Relaxed structures: Pna21 ZnSiN2(010) on R-3c Ga2O3(01-12)

1 cell of ZnSiN2(010) on 1 of Ga2O3(01-12), with [001] along [2-1-10]; the film is strained by +1.7% and −0.7% in the plane and −0.3% along its normal. The learned potential PET-MAD placed the film on the substrate, for up to three pairs of terminations. DFT then relaxed up to 6 Å on each side of the interface, with the rest of the substrate held and the rest of the film rigid, and the same atoms of each slab alone.

The interface (20 Ga, 24 N, 30 O, 12 Si and 12 Zn atoms), relaxed in r2SCAN+rVV10:
98
Lattice="4.9855 0 0 0 5.3197 0 0 0 50.4" pbc="T T F"
O 1.763 0.865 7.466
O 0.734 3.525 7.466
Ga 2.32 2.64 7.891
Ga 0.178 5.299 7.891
O 4.029 1.434 8.455
O 3.454 4.095 8.455
Ga 2.539 0.275 9.267
Ga 4.943 2.933 9.266
O 1.713 2.186 9.698
O 0.785 4.846 9.697
O 3.261 0.429 11.052
O 4.22 3.087 11.051
Ga 2.491 2.326 11.423
Ga 0.003 4.985 11.421
O 0.98 1.133 12.18
O 1.513 3.793 12.18
Ga 0 2.605 12.944
Ga 2.493 5.265 12.944
O 3.249 1.842 13.281
O 4.229 4.502 13.281
O 1.736 0.101 14.709
O 0.756 2.76 14.709
Ga 2.493 1.997 15.046
Ga 0 4.657 15.046
O 4.005 0.809 15.811
O 3.473 3.469 15.811
Ga 0 2.281 16.575
Ga 2.493 4.941 16.575
O 1.736 1.518 16.912
O 0.756 4.178 16.912
O 4.229 2.437 18.34
O 3.249 5.097 18.34
Ga 2.493 1.674 18.677
Ga 0 4.333 18.677
O 0.982 0.484 19.448
O 1.513 3.14 19.44
Ga 0.007 1.958 20.208
Ga 2.486 4.609 20.213
O 3.259 1.189 20.53
O 4.228 3.857 20.522
O 0.775 2.139 21.979
O 1.736 4.746 21.973
Ga 2.53 1.391 22.282
Ga 4.967 4.012 22.283
O 3.519 2.832 23.026
O 4.027 0.18 23.051
Ga 0.057 1.567 23.821
Ga 2.483 4.377 23.866
O 1.85 0.925 24.07
O 0.614 3.767 24.24
N 3.067 3.752 25.558
Zn 2.254 1.916 25.745
Si 4.752 3.592 25.696
N 0.155 1.899 25.839
N 0.279 4.593 27.016
Si 4.724 0.928 27.211
Zn 2.282 4.474 27.211
N 3 1.036 27.393
N 0.509 1.64 28.598
Si 2.243 1.728 28.784
Zn 4.75 3.538 28.75
N 2.721 3.413 28.938
N 2.714 0.753 30.162
Zn 4.744 0.888 30.331
Si 2.243 4.387 30.315
N 0.507 4.303 30.472
N 3.002 3.7 31.713
Zn 2.25 1.796 31.865
Si 4.736 3.618 31.878
N 0.22 1.931 32.041
N 0.221 4.592 33.261
Si 4.735 0.958 33.426
Zn 2.251 4.456 33.438
N 3.001 1.041 33.589
N 0.508 1.648 34.825
Si 2.242 1.73 34.988
Zn 4.745 3.552 34.976
N 2.714 3.415 35.154
N 2.713 0.756 36.371
Zn 4.745 0.891 36.549
Si 2.243 4.39 36.536
N 0.509 4.306 36.701
N 3.002 3.7 37.935
Zn 2.25 1.801 38.073
Si 4.738 3.618 38.103
N 0.222 1.932 38.255
N 0.218 4.586 39.491
Si 4.733 0.957 39.634
Zn 2.249 4.479 39.616
N 2.993 1.061 39.792
N 0.501 1.634 41.047
Si 2.233 1.728 41.22
Zn 4.736 3.497 41.281
N 2.733 3.401 41.391
Si 2.029 4.54 42.458
Zn 4.645 0.644 42.632
N 2.735 0.747 42.553
N 0.495 4.279 42.951

The strained slab of Pna21 ZnSiN2(010) alone (24 N, 12 Si and 12 Zn atoms), relaxed in r2SCAN+rVV10:
48
Lattice="4.9855 0 0 0 5.3197 0 0 0 30.72" pbc="T T F"
N 2.969 3.725 6.616
Zn 2.153 2.025 6.924
N 0.233 1.947 7.014
Si 4.51 3.471 7.092
N 0.232 4.607 8.168
Si 4.719 0.96 8.34
Zn 2.234 4.511 8.279
N 2.989 1.05 8.521
N 0.494 1.624 9.771
Si 2.231 1.729 9.929
Zn 4.735 3.525 9.946
N 2.703 3.419 10.075
N 2.708 0.753 11.309
Zn 4.734 0.884 11.487
Si 2.239 4.387 11.46
N 0.503 4.303 11.631
N 2.994 3.699 12.865
Zn 2.242 1.795 13.017
Si 4.727 3.616 13.03
N 0.212 1.93 13.194
N 0.212 4.59 14.414
Si 4.726 0.957 14.578
Zn 2.243 4.455 14.59
N 2.993 1.039 14.741
N 0.5 1.647 15.977
Si 2.234 1.728 16.141
Zn 4.737 3.55 16.128
N 2.705 3.414 16.307
N 2.705 0.754 17.523
Zn 4.737 0.889 17.701
Si 2.235 4.389 17.689
N 0.501 4.305 17.854
N 2.994 3.699 19.088
Zn 2.241 1.8 19.226
Si 4.73 3.617 19.256
N 0.214 1.931 19.407
N 0.21 4.585 20.643
Si 4.724 0.956 20.786
Zn 2.24 4.478 20.769
N 2.984 1.06 20.945
N 0.492 1.633 22.2
Si 2.224 1.727 22.373
Zn 4.728 3.496 22.433
N 2.724 3.4 22.544
Si 2.021 4.539 23.61
N 2.726 0.746 23.705
Zn 4.637 0.643 23.784
N 0.486 4.278 24.103

The interface (20 Ga, 24 N, 30 O, 12 Si and 12 Zn atoms), relaxed in r2SCAN+rVV10:
98
Lattice="4.9855 0 0 0 5.3197 0 0 0 50.4" pbc="T T F"
O 1.763 0.865 7.473
O 0.734 3.525 7.474
Ga 2.32 2.64 7.899
Ga 0.178 5.299 7.898
O 4.029 1.434 8.462
O 3.454 4.095 8.462
Ga 2.539 0.275 9.274
Ga 4.943 2.933 9.274
O 1.713 2.186 9.706
O 0.785 4.846 9.705
O 3.261 0.429 11.059
O 4.22 3.087 11.059
Ga 2.491 2.326 11.43
Ga 0.003 4.985 11.428
O 0.98 1.133 12.187
O 1.513 3.793 12.187
Ga 0 2.605 12.951
Ga 2.493 5.265 12.951
O 3.249 1.842 13.289
O 4.229 4.502 13.289
O 1.736 0.101 14.716
O 0.756 2.76 14.716
Ga 2.493 1.997 15.054
Ga 0 4.657 15.054
O 4.005 0.809 15.818
O 3.473 3.469 15.818
Ga 0 2.281 16.582
Ga 2.493 4.941 16.582
O 1.736 1.518 16.92
O 0.756 4.178 16.92
O 4.229 2.437 18.347
O 3.249 5.097 18.347
Ga 2.493 1.674 18.685
Ga 0 4.333 18.685
O 0.982 0.486 19.453
O 1.512 3.137 19.454
Ga 0.011 1.958 20.211
Ga 2.488 4.608 20.227
O 3.259 1.201 20.535
O 4.229 3.845 20.528
O 0.764 2.13 22.018
O 1.727 4.754 21.964
Ga 2.554 1.418 22.284
Ga 4.981 3.985 22.293
O 4.023 0.167 22.988
O 3.495 2.88 23.073
Ga 0.093 1.435 23.818
Ga 2.503 4.384 23.876
O 1.939 0.923 24.061
O 0.632 3.923 24.253
N 0.108 1.86 25.666
Si 4.832 3.524 25.68
N 3.094 3.833 25.713
Zn 2.243 1.849 25.76
N 0.582 4.309 27.023
Si 2.305 4.43 27.173
Zn 4.761 0.832 27.26
N 2.741 0.778 27.399
N 2.781 3.435 28.548
Si 2.286 1.756 28.766
Zn 4.807 3.564 28.763
N 0.558 1.674 28.936
N 3.052 1.071 30.164
Si 4.787 0.986 30.327
Zn 2.311 4.482 30.291
N 0.276 4.617 30.476
N 0.272 1.963 31.7
Zn 2.304 1.829 31.878
Si 4.787 3.649 31.865
N 3.054 3.733 32.031
N 0.561 4.339 33.265
Zn 4.795 0.923 33.417
Si 2.295 4.421 33.43
N 2.765 0.788 33.593
N 2.765 3.447 34.813
Si 2.294 1.761 34.978
Zn 4.795 3.583 34.99
N 0.56 1.679 35.141
N 3.053 1.071 36.377
Si 4.787 0.99 36.54
Zn 2.304 4.487 36.528
N 0.273 4.624 36.707
N 0.272 1.963 37.923
Zn 2.304 1.826 38.091
Si 4.785 3.649 38.09
N 3.048 3.727 38.244
N 0.552 4.327 39.496
Zn 4.795 0.909 39.591
Si 2.288 4.411 39.643
N 2.759 0.785 39.794
N 2.768 3.438 41.031
Si 2.315 1.761 41.203
Zn 4.783 3.535 41.29
N 0.577 1.692 41.37
Si 4.707 0.686 42.442
N 3.084 1.033 42.556
Zn 2.191 4.586 42.651
N 0.313 4.558 42.941

The strained slab of Pna21 ZnSiN2(010) alone (24 N, 12 Si and 12 Zn atoms), relaxed in r2SCAN+rVV10:
48
Lattice="4.9855 0 0 0 5.3197 0 0 0 30.72" pbc="T T F"
N 0.303 1.889 6.62
Zn 2.188 1.913 6.908
N 3.079 3.689 7
Si 4.701 3.343 7.106
N 0.573 4.348 8.186
Zn 4.781 0.876 8.277
Si 2.311 4.42 8.351
N 2.769 0.777 8.53
N 2.755 3.444 9.761
Si 2.285 1.752 9.916
Zn 4.791 3.571 9.967
N 0.55 1.668 10.067
N 3.045 1.065 11.316
Si 4.781 0.988 11.469
Zn 2.299 4.484 11.466
N 0.27 4.623 11.642
N 0.266 1.96 12.856
Zn 2.297 1.825 13.034
Si 4.781 3.645 13.022
N 3.047 3.729 13.187
N 0.554 4.335 14.421
Zn 4.788 0.919 14.573
Si 2.288 4.418 14.586
N 2.758 0.785 14.75
N 2.759 3.444 15.97
Si 2.287 1.758 16.134
Zn 4.789 3.579 16.146
N 0.553 1.675 16.297
N 3.046 1.068 17.533
Si 4.78 0.986 17.697
Zn 2.298 4.484 17.684
N 0.266 4.62 17.863
N 0.266 1.96 19.079
Zn 2.297 1.822 19.248
Si 4.778 3.645 19.246
N 3.041 3.723 19.4
Zn 4.788 0.906 20.747
N 0.545 4.324 20.652
Si 2.281 4.407 20.8
N 2.752 0.782 20.95
N 2.761 3.434 22.187
Si 2.308 1.758 22.359
Zn 4.776 3.532 22.447
N 0.57 1.688 22.526
Si 4.7 0.683 23.599
N 3.078 1.03 23.713
Zn 2.184 4.582 23.807
N 0.306 4.554 24.097
